Relaxed structures: Fm-3m SrF2(110) on Ama2 Sr2SnS4(010)

3 cells of SrF2(110) on 1 of Sr2SnS4(010), with [1-1-2] along [001]; the film is strained by +2.9% and −0.1% in the plane and −1.2% along its normal. The learned potential PET-MAD placed the film on the substrate, for up to three pairs of terminations. DFT then relaxed up to 6 Å on each side of the interface, with the rest of the substrate held and the rest of the film rigid, and the same atoms of each slab alone.

The interface (54 F, 32 S, 8 Sn and 43 Sr atoms), relaxed in r2SCAN+rVV10:
137
Lattice="7.2748 0 0 0 9.9942 0 0 0 51.2" pbc="T T F"
Sr 0.208 0.11 6.819
S 5.874 2.491 6.936
S 1.167 7.399 6.866
Sr 3.696 7.238 8.346
S 2.452 0.713 8.535
Sn 4.101 2.502 8.512
S 2.704 4.449 8.572
Sn 0.107 7.332 9.038
S 5.862 9.205 8.979
S 5.97 5.468 9.28
Sr 0.353 2.994 9.457
S 5.095 2.353 10.721
S 1.844 7.452 10.72
Sr 3.577 9.965 11.38
Sr 3.781 4.912 11.464
S 1.905 2.499 12.033
S 4.982 7.496 12.12
Sr 0.284 7.496 13.365
S 6.074 0.548 13.735
Sn 0.196 2.499 13.704
S 6.074 4.449 13.735
S 2.436 5.546 14.227
S 2.436 9.446 14.227
Sn 3.834 7.496 14.258
Sr 3.922 2.499 14.597
S 1.344 2.499 15.842
S 5.542 7.496 15.929
Sr 7.27 0 16.563
Sr 7.27 4.997 16.563
S 5.542 2.499 17.196
S 1.344 7.496 17.283
Sr 3.922 7.496 18.528
S 2.436 0.548 18.898
Sn 3.834 2.499 18.868
S 2.436 4.449 18.898
S 6.074 5.546 19.391
Sn 0.196 7.496 19.421
S 6.074 9.446 19.391
Sr 0.284 2.499 19.761
S 4.982 2.499 21.006
S 1.905 7.496 21.093
Sr 3.715 9.979 21.693
Sr 3.602 4.941 21.794
S 1.843 2.403 22.372
S 5.005 7.434 22.454
Sr 0.314 7.964 23.68
S 5.844 0.457 23.863
Sn 7.247 2.364 23.88
S 5.824 4.276 23.977
Sn 4.09 7.513 24.685
S 2.616 5.588 24.752
S 2.59 9.358 24.994
Sr 3.71 2.329 25.09
S 0.982 2.297 26.051
S 5.915 7.413 26.214
Sr 0.221 5.043 26.328
F 4.279 2.891 27.352
F 1.453 6.042 28.121
Sr 3.957 5.386 28.16
F 6.302 4.428 28.298
Sr 1.427 8.689 28.261
Sr 6.415 1.897 28.354
F 3.607 7.706 28.468
F 6.424 9.551 28.474
F 1.435 1.048 28.571
F 2.776 4.418 30.101
F 5.014 1.257 30.244
F 5.157 6.097 30.221
Sr 5.072 8.613 30.198
Sr 2.646 1.938 30.345
F 0.276 2.84 30.336
Sr 0.287 5.307 30.257
F 0.294 7.752 30.256
F 2.714 9.464 30.358
F 6.314 9.458 32.246
F 1.428 1.131 32.312
Sr 6.3 1.963 32.293
F 3.899 2.813 32.314
F 6.306 4.48 32.279
Sr 3.916 5.299 32.252
F 1.513 6.079 32.261
F 3.886 7.77 32.288
Sr 1.466 8.609 32.275
F 5.09 1.128 34.291
Sr 2.678 1.958 34.292
F 0.268 2.787 34.291
F 2.665 4.46 34.291
Sr 0.253 5.29 34.292
F 5.118 6.118 34.291
F 0.24 7.791 34.291
Sr 5.103 8.621 34.292
F 2.693 9.45 34.291
F 1.453 1.128 36.308
Sr 6.316 1.958 36.309
F 3.905 2.787 36.309
F 6.302 4.46 36.308
Sr 3.891 5.29 36.309
F 1.48 6.118 36.309
F 3.878 7.791 36.308
Sr 1.466 8.621 36.309
F 6.33 9.45 36.309
F 5.09 1.128 38.326
Sr 2.678 1.958 38.327
F 0.268 2.787 38.326
F 2.665 4.46 38.326
Sr 0.253 5.29 38.327
F 5.118 6.118 38.326
F 0.24 7.791 38.326
Sr 5.103 8.621 38.327
F 2.693 9.45 38.326
Sr 6.316 1.959 40.32
Sr 3.891 5.29 40.32
Sr 1.466 8.622 40.32
F 1.457 1.133 40.357
F 3.907 2.785 40.357
F 6.307 4.464 40.357
F 1.482 6.117 40.357
F 3.882 7.795 40.357
F 6.332 9.448 40.357
F 5.087 1.126 42.336
F 0.273 2.792 42.335
F 2.662 4.457 42.336
F 5.123 6.124 42.335
F 0.237 7.788 42.336
F 2.698 9.455 42.335
Sr 2.678 1.96 42.432
Sr 0.253 5.292 42.432
Sr 5.103 8.623 42.432
Sr 6.317 1.961 44.214
Sr 3.892 5.293 44.214
Sr 1.467 8.624 44.214
F 1.366 1.083 44.35
F 4.001 2.839 44.349
F 6.216 4.415 44.35
F 1.576 6.17 44.349
F 3.791 7.746 44.35
F 6.426 9.502 44.349

The strained slab of Fm-3m SrF2(110) alone (54 F and 27 Sr atoms), relaxed in r2SCAN+rVV10:
81
Lattice="7.2748 0 0 0 9.9942 0 0 0 30.24" pbc="T T F"
F 1.366 1.081 7.081
F 4.001 2.837 7.078
F 6.216 4.413 7.081
F 1.576 6.169 7.078
F 3.791 7.744 7.081
F 6.426 9.5 7.078
Sr 6.32 1.959 7.214
Sr 3.895 5.29 7.214
Sr 1.47 8.622 7.214
Sr 2.68 1.961 8.996
Sr 0.255 5.293 8.996
Sr 5.105 8.624 8.996
F 5.09 1.128 9.094
F 0.275 2.795 9.095
F 2.666 4.459 9.094
F 5.124 6.126 9.095
F 0.241 7.791 9.094
F 2.7 9.457 9.095
F 1.457 1.137 11.074
Sr 6.317 1.962 11.109
F 3.906 2.789 11.074
F 6.307 4.468 11.074
Sr 3.892 5.294 11.109
F 1.481 6.12 11.074
F 3.882 7.799 11.074
Sr 1.467 8.625 11.109
F 6.331 9.451 11.074
F 5.09 1.133 13.104
Sr 2.679 1.963 13.105
F 0.269 2.792 13.104
F 2.666 4.465 13.104
Sr 0.254 5.295 13.105
F 5.119 6.123 13.104
F 0.241 7.796 13.104
Sr 5.104 8.626 13.105
F 2.694 9.455 13.104
F 1.453 1.133 15.121
Sr 6.316 1.963 15.122
F 3.906 2.792 15.121
F 6.303 4.465 15.121
Sr 3.891 5.295 15.122
F 1.481 6.123 15.121
F 3.878 7.796 15.121
Sr 1.466 8.626 15.122
F 6.331 9.455 15.121
F 5.09 1.133 17.138
Sr 2.679 1.963 17.139
F 0.269 2.792 17.139
F 2.666 4.465 17.138
Sr 0.254 5.295 17.139
F 5.119 6.123 17.139
F 0.241 7.796 17.138
Sr 5.104 8.626 17.139
F 2.694 9.455 17.139
Sr 6.317 1.964 19.133
Sr 3.892 5.295 19.133
Sr 1.467 8.627 19.133
F 1.457 1.138 19.17
F 3.908 2.791 19.169
F 6.307 4.469 19.17
F 1.483 6.122 19.169
F 3.882 7.801 19.17
F 6.333 9.454 19.169
F 5.088 1.131 21.149
F 0.274 2.798 21.147
F 2.663 4.462 21.149
F 5.123 6.129 21.147
F 0.238 7.794 21.149
F 2.698 9.46 21.147
Sr 2.679 1.966 21.245
Sr 0.254 5.297 21.245
Sr 5.104 8.628 21.245
Sr 6.318 1.967 23.027
Sr 3.893 5.298 23.027
Sr 1.468 8.63 23.027
F 1.367 1.088 23.162
F 4.001 2.844 23.161
F 6.217 4.42 23.162
F 1.576 6.176 23.161
F 3.792 7.751 23.162
F 6.426 9.507 23.161
